Monoclinic TaMnSe5 from first principles

TaMnSe5 was built from NbMnSe5 (P21/m; itself a constructed crystal) by replacing Nb by Ta.

How was it computed?
Structure relaxed by r2SCAN+rVV10 in our DFT code. Also run on that structure: the hybrid HSE06 (our DFT code). Relaxed separately: rVV10 (our DFT code).

Computing times, on virtual CPUs of a shared AMD EPYC server
Method | k-points | One run
r2SCAN+rVV10 (our DFT code) | 4×9×4 | 98 s on 4 CPUs
r2SCAN+rVV10 (VASP) | 4×9×4 | not given
rVV10 (our DFT code) | 4×9×4 | 1.9 min on 2 CPUs
HSE06 (our DFT code) | 4×9×4 | 2.4 min on 16 CPUs
PBEsol+DMFT (w2dynamics) | 10×4×4 | not given
One run is the wall time to compute the 14-atom cell from scratch, at fixed geometry with those k-points, plus any analysis of its bands, orbitals and charges, which differs between methods. DMFT's k-points and times are for primitive cells, which can have fewer atoms, and one run covers its bands and all the iterations of its loop.

r2SCAN+rVV10 tends to overstate a metal's moments. The formation energy's elemental references include antiferromagnetic fcc Mn. HSE06 tends to make a metal's bands too wide and its moments too large, so a GGA is often nearer to measurement. The density of states is a broadened average over interpolated bands, and can be 20% or more from the value at the Fermi level itself. Bulk TaMnSe5 was computed with parallel spins. At its relaxed geometry under rVV10, the lower of two antiparallel starts ends about 15 meV per magnetic atom lower, so the moment, gap and stability given are not the ground state's.

Where are the atoms?
The crystal is monoclinic (P21/m). Its primitive cell in extended XYZ format, in Å:
14
Lattice="9.1454 0 -0.3118 0 3.542 0 -4.3478 0 9.6327" pbc="T T T"
Mn -1.038 2.657 3.781
Mn 5.836 0.886 5.54
Se -0.381 2.657 1.246
Se 5.178 0.886 8.074
Se -1.612 2.657 6.302
Se 6.41 0.886 3.019
Se -1.323 2.657 9.498
Se 6.12 0.886 -0.177
Se 3.191 2.657 2.279
Se 1.607 0.886 7.041
Se 4.044 2.657 5.477
Se 0.754 0.886 3.844
Ta 3.246 2.657 8.113
Ta 1.552 0.886 1.208

What does the calculation predict?
Formation energy (eV/atom): r2SCAN+rVV10 gives −0.720, rVV10 gives −0.492
Spin moment per atom (μB): r2SCAN+rVV10 gives 0.55, HSE06 gives 0.56, rVV10 gives 0.52
Volume per atom (Å³): r2SCAN+rVV10 gives 21.95, rVV10 gives 22.50
Density of states within 0.4 eV of E_F (states/eV per atom): r2SCAN+rVV10 gives 0.26, HSE06 gives 0.16, rVV10 gives 0.41

It has no band gap in r2SCAN+rVV10, and the states at the Fermi level are mainly Se p and Ta d. It has none in HSE06 either. Dynamical mean-field theory (PBEsol+DMFT in w2dynamics; U = 6 eV and J = 0.76 eV on Mn d; a static U of 3 eV on Se p) describes the paramagnet at 600 K. Such results depend on U and J, and some true Mott insulators stay metals. The paramagnet is a bad metal, in which d electrons of Mn scatter too strongly to form quasiparticles, so it has no mass enhancement. It has unscreened d moments of up to 3.6 μB.